Relaxed structures from a DFT study of these cases:
- a 2-atom Fe cluster on Si(111), with one H on each top Si atom
- a single Fe adatom on Si(111), with one H on each top Si atom
- a 3-atom Fe cluster on Si(111), with one H on each top Si atom

They can include metastable forms and reference structures, such as a clean host or a free molecule. Learned potentials proposed many of the starting structures, and made any amorphous part.

A slab (Fe2H18Si54, net moment 4 μB), relaxed in PBEsol with the first 27 atoms held:
74
Lattice="11.531 0 0 -5.7655 9.9861 0 0 0 28.5" pbc="T T F"
H 1.922 1.11 2
H 5.766 1.11 2
H 9.609 1.11 2
H 0 4.438 2
H 3.844 4.438 2
H 7.687 4.438 2
H -1.922 7.767 2
H 1.922 7.767 2
H 5.766 7.767 2
Si 1.922 1.11 3.496
Si 5.766 1.11 3.496
Si 9.609 1.11 3.496
Si 0 4.438 3.496
Si 3.844 4.438 3.496
Si 7.687 4.438 3.496
Si -1.922 7.767 3.496
Si 1.922 7.767 3.496
Si 5.766 7.767 3.496
Si 0 0 4.28
Si 3.844 0 4.28
Si 7.687 0 4.28
Si -1.922 3.329 4.28
Si 1.922 3.329 4.28
Si 5.766 3.329 4.28
Si -3.844 6.657 4.28
Si 0 6.657 4.28
Si 3.844 6.657 4.28
Si 0.043 0.028 6.604
Si 3.838 0.006 6.642
Si 7.653 0.018 6.613
Si 1.92 3.341 6.643
Si 5.779 3.329 6.646
Si 9.607 3.323 6.639
Si 3.848 6.611 6.6
Si -3.838 6.657 6.625
Si -0.011 6.655 6.627
Si 3.856 8.871 7.158
Si 0 2.228 7.443
Si 3.845 2.232 7.437
Si -1.925 5.542 7.424
Si 1.913 5.567 7.425
Si 5.779 5.555 7.414
Si -3.849 8.866 7.436
Si -0.011 8.867 7.425
Si 7.697 2.214 7.467
Si 3.813 8.928 9.411
Si 5.764 5.609 9.746
Si 3.843 2.133 9.806
Si 0.01 2.222 9.809
Si 7.687 2.21 9.845
Si -1.928 5.523 9.777
Si 1.952 5.567 9.767
Si -3.914 8.845 9.798
Si -0.034 8.838 9.781
Si 9.628 1.009 10.43
Si 3.885 4.364 10.425
Si 2 7.87 10.446
Si -1.971 7.735 10.543
Si 1.898 1.073 10.569
Si 5.78 1.059 10.57
Si 0.028 4.457 10.552
Si 7.652 4.456 10.552
Si 5.611 7.863 10.568
Fe 3.843 6.48 11.119
Fe 3.767 8.731 11.732
H 2.125 8.906 11.813
H 9.769 0.494 11.954
H 3.877 4.987 11.967
H 5.748 1.042 12.076
H 1.907 1.074 12.075
H 0.014 4.466 12.059
H 7.661 4.49 12.059
H -1.951 7.736 12.05
H 3.855 7.259 12.558

A slab (Fe2H18Si54, net moment 4 μB), relaxed in rev-vdW-DF2 with the first 27 atoms held:
74
Lattice="11.531 0 0 -5.7655 9.9861 0 0 0 28.5" pbc="T T F"
H 1.922 1.11 2
H 5.766 1.11 2
H 9.609 1.11 2
H 0 4.438 2
H 3.844 4.438 2
H 7.687 4.438 2
H -1.922 7.767 2
H 1.922 7.767 2
H 5.766 7.767 2
Si 1.922 1.11 3.496
Si 5.766 1.11 3.496
Si 9.609 1.11 3.496
Si 0 4.438 3.496
Si 3.844 4.438 3.496
Si 7.687 4.438 3.496
Si -1.922 7.767 3.496
Si 1.922 7.767 3.496
Si 5.766 7.767 3.496
Si 0 0 4.28
Si 3.844 0 4.28
Si 7.687 0 4.28
Si -1.922 3.329 4.28
Si 1.922 3.329 4.28
Si 5.766 3.329 4.28
Si -3.844 6.657 4.28
Si 0 6.657 4.28
Si 3.844 6.657 4.28
Si 0.041 0.025 6.617
Si 7.654 0.017 6.622
Si 3.845 6.622 6.611
Si -3.841 6.658 6.639
Si -0.006 6.656 6.64
Si 3.836 0 6.654
Si 1.922 3.342 6.654
Si 5.774 3.326 6.653
Si 9.608 3.325 6.65
Si 3.854 8.879 7.204
Si -1.924 5.544 7.444
Si 5.771 5.552 7.426
Si -0.009 8.868 7.447
Si 0.002 2.227 7.461
Si 3.844 2.224 7.455
Si 7.694 2.216 7.479
Si 1.919 5.568 7.453
Si -3.85 8.866 7.468
Si 3.825 8.926 9.472
Si 3.846 2.134 9.832
Si 0.014 2.221 9.837
Si -1.929 5.527 9.808
Si 1.943 5.555 9.811
Si 5.756 5.594 9.767
Si -3.896 8.848 9.848
Si -0.014 8.839 9.813
Si 7.68 2.217 9.866
Si 9.623 1.026 10.466
Si 3.872 4.36 10.477
Si 2.017 7.855 10.49
Si 1.904 1.079 10.614
Si 5.78 1.06 10.608
Si 0.016 4.451 10.596
Si 7.652 4.459 10.588
Si -1.949 7.739 10.59
Si 5.625 7.839 10.581
Fe 3.858 6.476 11.259
Fe 3.823 8.721 11.868
H 2.136 8.793 11.889
H 9.692 0.558 11.998
H 3.881 4.861 12.031
H 1.914 1.093 12.119
H 5.751 1.052 12.113
H 0.001 4.456 12.102
H 7.653 4.491 12.093
H -1.927 7.732 12.096
H 3.928 7.252 12.717

A slab (Fe3H18Si54, net moment 10 μB), relaxed in r2SCAN+rVV10 with the first 27 atoms held:
75
Lattice="11.531 0 0 -5.7655 9.9861 0 0 0 28.5" pbc="T T F"
H 1.922 1.11 2
H 5.766 1.11 2
H 9.609 1.11 2
H 0 4.438 2
H 3.844 4.438 2
H 7.687 4.438 2
H -1.922 7.767 2
H 1.922 7.767 2
H 5.766 7.767 2
Si 1.922 1.11 3.496
Si 5.766 1.11 3.496
Si 9.609 1.11 3.496
Si 0 4.438 3.496
Si 3.844 4.438 3.496
Si 7.687 4.438 3.496
Si -1.922 7.767 3.496
Si 1.922 7.767 3.496
Si 5.766 7.767 3.496
Si 0 0 4.28
Si 3.844 0 4.28
Si 7.687 0 4.28
Si -1.922 3.329 4.28
Si 1.922 3.329 4.28
Si 5.766 3.329 4.28
Si -3.844 6.657 4.28
Si 0 6.657 4.28
Si 3.844 6.657 4.28
Si 0.016 0.009 6.629
Si 7.652 0.019 6.623
Si -1.923 3.335 6.638
Si 1.927 3.333 6.634
Si 5.76 3.338 6.64
Si 3.839 6.648 6.613
Si -3.843 6.662 6.637
Si 0 6.662 6.636
Si -1.929 9.965 6.649
Si 3.824 8.887 7.301
Si 0.002 2.229 7.426
Si 3.841 2.205 7.42
Si 7.679 2.235 7.44
Si -1.923 5.554 7.437
Si 1.921 5.555 7.425
Si 5.759 5.565 7.426
Si -3.859 8.866 7.475
Si 0 8.87 7.467
Si 3.801 8.884 9.606
Si 3.839 2.146 9.776
Si 0.022 2.244 9.782
Si 7.657 2.26 9.802
Si -1.914 5.56 9.796
Si 1.939 5.622 9.782
Si 5.751 5.626 9.786
Si 0.051 8.842 9.839
Si -3.89 8.83 9.854
Si 9.604 1.107 10.416
Si 3.844 4.395 10.427
Si 1.901 1.083 10.571
Si 5.772 1.087 10.574
Si 0.027 4.47 10.557
Si 7.666 4.491 10.561
Si -1.915 7.776 10.58
Si 5.66 7.822 10.706
Si 1.97 7.791 10.765
H 9.604 0.884 11.952
H 3.844 4.448 11.996
Fe 4.071 6.3 11.971
Fe 3.978 8.918 12.018
H 1.903 1.134 12.066
H 5.75 1.128 12.069
H 0.021 4.465 12.053
H 7.656 4.491 12.057
H -1.911 7.744 12.076
Fe 2.578 7.628 13.124
H 3.283 6.133 13.525
H 3.18 9.187 13.532

A slab (Fe3H18Si54, net moment 10 μB), relaxed in r2SCAN+rVV10 with the first 27 atoms held:
75
Lattice="11.531 0 0 -5.7655 9.9861 0 0 0 28.5" pbc="T T F"
H 1.922 1.11 2
H 5.766 1.11 2
H 9.609 1.11 2
H 0 4.438 2
H 3.844 4.438 2
H 7.687 4.438 2
H -1.922 7.767 2
H 1.922 7.767 2
H 5.766 7.767 2
Si 1.922 1.11 3.496
Si 5.766 1.11 3.496
Si 9.609 1.11 3.496
Si 0 4.438 3.496
Si 3.844 4.438 3.496
Si 7.687 4.438 3.496
Si -1.922 7.767 3.496
Si 1.922 7.767 3.496
Si 5.766 7.767 3.496
Si 0 0 4.28
Si 3.844 0 4.28
Si 7.687 0 4.28
Si -1.922 3.329 4.28
Si 1.922 3.329 4.28
Si 5.766 3.329 4.28
Si -3.844 6.657 4.28
Si 0 6.657 4.28
Si 3.844 6.657 4.28
Si -1.9 3.348 6.624
Si 1.92 3.33 6.637
Si 5.747 3.343 6.616
Si 3.84 6.65 6.634
Si 7.683 6.655 6.637
Si -1.924 9.981 6.635
Si 1.912 9.965 6.631
Si 5.764 9.985 6.638
Si -0.012 6.669 6.65
Si 7.689 2.23 7.308
Si 0 2.218 7.44
Si 3.841 2.214 7.416
Si 1.91 5.551 7.431
Si 5.761 5.551 7.438
Si -3.848 8.875 7.436
Si 3.84 8.869 7.423
Si -1.935 5.553 7.458
Si -0.012 8.89 7.476
Si 7.652 2.274 9.615
Si 0.016 2.23 9.805
Si 3.901 2.206 9.767
Si -1.978 5.519 9.824
Si 5.791 5.512 9.797
Si 1.897 5.551 9.789
Si 3.83 8.848 9.778
Si -3.848 8.872 9.795
Si -0.018 8.929 9.853
Si 9.563 1.119 10.422
Si 3.832 4.429 10.512
Si 1.955 1.115 10.55
Si -0.027 4.45 10.568
Si 5.76 7.747 10.553
Si -1.933 7.755 10.572
Si 1.897 7.772 10.566
Si 5.818 1.167 10.69
Si 7.66 4.418 10.74
H 1.966 1.124 12.049
H 9.38 1.164 11.969
Fe 7.712 2.107 12.031
H 3.858 4.343 12.021
H -0.007 4.443 12.064
H -1.968 7.759 12.07
H 1.938 7.764 12.063
H 5.75 7.757 12.051
Fe 5.569 2.69 12.629
Fe 7.246 4.08 13.114
H 8.218 2.713 13.575
H 5.65 4.033 13.759

A slab (Fe3H18Si54, net moment 10 μB), relaxed in r2SCAN+rVV10 with the first 27 atoms held:
75
Lattice="11.531 0 0 -5.7655 9.9861 0 0 0 28.5" pbc="T T F"
H 1.922 1.11 2
H 5.766 1.11 2
H 9.609 1.11 2
H 0 4.438 2
H 3.844 4.438 2
H 7.687 4.438 2
H -1.922 7.767 2
H 1.922 7.767 2
H 5.766 7.767 2
Si 1.922 1.11 3.496
Si 5.766 1.11 3.496
Si 9.609 1.11 3.496
Si 0 4.438 3.496
Si 3.844 4.438 3.496
Si 7.687 4.438 3.496
Si -1.922 7.767 3.496
Si 1.922 7.767 3.496
Si 5.766 7.767 3.496
Si 0 0 4.28
Si 3.844 0 4.28
Si 7.687 0 4.28
Si -1.922 3.329 4.28
Si 1.922 3.329 4.28
Si 5.766 3.329 4.28
Si -3.844 6.657 4.28
Si 0 6.657 4.28
Si 3.844 6.657 4.28
Si 0.02 0.006 6.626
Si 7.655 0.017 6.617
Si -1.919 3.333 6.634
Si 1.929 3.33 6.63
Si 5.764 3.332 6.633
Si 3.842 6.643 6.606
Si -3.84 6.661 6.633
Si 0.004 6.661 6.633
Si -1.927 9.964 6.646
Si 3.829 8.881 7.282
Si 0.008 2.226 7.414
Si 3.846 2.203 7.408
Si 7.686 2.231 7.424
Si -1.917 5.552 7.424
Si 1.927 5.552 7.414
Si 5.766 5.559 7.407
Si -3.854 8.863 7.469
Si 0.005 8.869 7.455
Si 3.817 8.902 9.577
Si 3.852 2.139 9.76
Si 0.039 2.246 9.766
Si 7.667 2.26 9.781
Si -1.903 5.557 9.778
Si 1.957 5.618 9.767
Si 5.754 5.613 9.757
Si -3.882 8.822 9.846
Si 0.063 8.839 9.821
Si 9.619 1.117 10.384
Si 3.859 4.385 10.399
Si 0.043 4.471 10.534
Si 7.675 4.488 10.533
Si 1.914 1.076 10.551
Si 5.791 1.083 10.551
Si -1.9 7.769 10.558
Si 1.989 7.792 10.732
Si 5.666 7.808 10.667
H 9.618 0.867 11.918
Fe 4.069 6.302 11.938
H 1.919 1.132 12.046
H 5.771 1.124 12.046
H 3.864 4.442 11.967
H 0.041 4.463 12.03
H 7.661 4.487 12.03
Fe 3.973 8.915 11.955
H -1.889 7.732 12.055
Fe 2.59 7.629 13.095
H 3.279 6.12 13.488
H 3.19 9.191 13.483

A slab (Fe3H18Si54, net moment 10 μB), relaxed in PBEsol with the first 27 atoms held:
75
Lattice="11.531 0 0 -5.7655 9.9861 0 0 0 28.5" pbc="T T F"
H 1.922 1.11 2
H 5.766 1.11 2
H 9.609 1.11 2
H 0 4.438 2
H 3.844 4.438 2
H 7.687 4.438 2
H -1.922 7.767 2
H 1.922 7.767 2
H 5.766 7.767 2
Si 1.922 1.11 3.496
Si 5.766 1.11 3.496
Si 9.609 1.11 3.496
Si 0 4.438 3.496
Si 3.844 4.438 3.496
Si 7.687 4.438 3.496
Si -1.922 7.767 3.496
Si 1.922 7.767 3.496
Si 5.766 7.767 3.496
Si 0 0 4.28
Si 3.844 0 4.28
Si 7.687 0 4.28
Si -1.922 3.329 4.28
Si 1.922 3.329 4.28
Si 5.766 3.329 4.28
Si -3.844 6.657 4.28
Si 0 6.657 4.28
Si 3.844 6.657 4.28
Si 0.029 0.013 6.622
Si 7.647 0.022 6.613
Si -1.92 3.334 6.632
Si 1.929 3.332 6.63
Si 5.765 3.329 6.632
Si 3.845 6.636 6.601
Si -3.837 6.663 6.629
Si 0.004 6.662 6.63
Si -1.926 9.964 6.646
Si 3.83 8.883 7.236
Si 0.007 2.23 7.415
Si 3.846 2.203 7.408
Si 7.687 2.232 7.428
Si -1.916 5.552 7.42
Si 1.927 5.555 7.41
Si 5.771 5.557 7.396
Si -3.855 8.862 7.466
Si 0.005 8.866 7.457
Si 3.785 8.92 9.52
Si 5.743 5.618 9.743
Si 3.85 2.123 9.76
Si 0.037 2.25 9.766
Si 7.665 2.263 9.785
Si -1.906 5.555 9.772
Si 1.966 5.633 9.762
Si -3.893 8.817 9.84
Si 0.067 8.829 9.822
Si 9.615 1.113 10.373
Si 3.858 4.376 10.361
Si 1.906 1.07 10.546
Si 5.794 1.075 10.549
Si 0.048 4.481 10.527
Si 7.665 4.497 10.526
Si -1.907 7.766 10.551
Si 5.63 7.816 10.619
Si 2.007 7.808 10.749
Fe 4.008 6.33 11.835
Fe 3.968 8.933 11.844
H 9.601 0.793 11.924
H 3.841 4.527 11.945
H 0.042 4.474 12.035
H 7.655 4.5 12.034
H 1.915 1.124 12.051
H 5.769 1.119 12.054
H -1.899 7.727 12.058
Fe 2.668 7.645 13.066
H 3.251 6.079 13.359
H 3.29 9.202 13.391

A slab (Fe3H18Si54, net moment 10 μB), relaxed in rev-vdW-DF2 with the first 27 atoms held:
75
Lattice="11.531 0 0 -5.7655 9.9861 0 0 0 28.5" pbc="T T F"
H 1.922 1.11 2
H 5.766 1.11 2
H 9.609 1.11 2
H 0 4.438 2
H 3.844 4.438 2
H 7.687 4.438 2
H -1.922 7.767 2
H 1.922 7.767 2
H 5.766 7.767 2
Si 1.922 1.11 3.496
Si 5.766 1.11 3.496
Si 9.609 1.11 3.496
Si 0 4.438 3.496
Si 3.844 4.438 3.496
Si 7.687 4.438 3.496
Si -1.922 7.767 3.496
Si 1.922 7.767 3.496
Si 5.766 7.767 3.496
Si 0 0 4.28
Si 3.844 0 4.28
Si 7.687 0 4.28
Si -1.922 3.329 4.28
Si 1.922 3.329 4.28
Si 5.766 3.329 4.28
Si -3.844 6.657 4.28
Si 0 6.657 4.28
Si 3.844 6.657 4.28
Si 0.025 0.01 6.634
Si 7.652 0.019 6.626
Si -1.92 3.334 6.643
Si 1.93 3.332 6.638
Si 5.763 3.331 6.641
Si 3.843 6.643 6.615
Si -3.838 6.662 6.641
Si 0.004 6.662 6.643
Si -1.927 9.961 6.658
Si 3.831 8.884 7.289
Si 0.009 2.229 7.429
Si 3.845 2.2 7.424
Si 7.685 2.232 7.444
Si -1.917 5.552 7.443
Si 1.927 5.553 7.432
Si 5.767 5.559 7.418
Si -3.856 8.861 7.491
Si 0.006 8.867 7.48
Si 3.792 8.897 9.594
Si 3.848 2.134 9.784
Si 0.036 2.247 9.787
Si 7.663 2.262 9.809
Si -1.905 5.558 9.806
Si 1.957 5.626 9.795
Si 5.748 5.616 9.78
Si -3.893 8.821 9.88
Si 0.065 8.838 9.858
Si 9.615 1.115 10.416
Si 3.857 4.385 10.421
Si 1.908 1.078 10.586
Si 5.788 1.085 10.591
Si 0.042 4.472 10.57
Si 7.67 4.492 10.568
Si -1.906 7.769 10.597
Si 5.642 7.804 10.699
Si 1.991 7.79 10.795
H 9.626 0.868 11.96
H 3.858 4.465 11.996
Fe 4.053 6.316 11.999
Fe 3.962 8.917 11.969
H 1.915 1.141 12.091
H 5.764 1.133 12.095
H 0.036 4.458 12.076
H 7.657 4.491 12.074
H -1.897 7.73 12.104
Fe 2.629 7.629 13.161
H 3.233 6.068 13.508
H 3.203 9.216 13.495
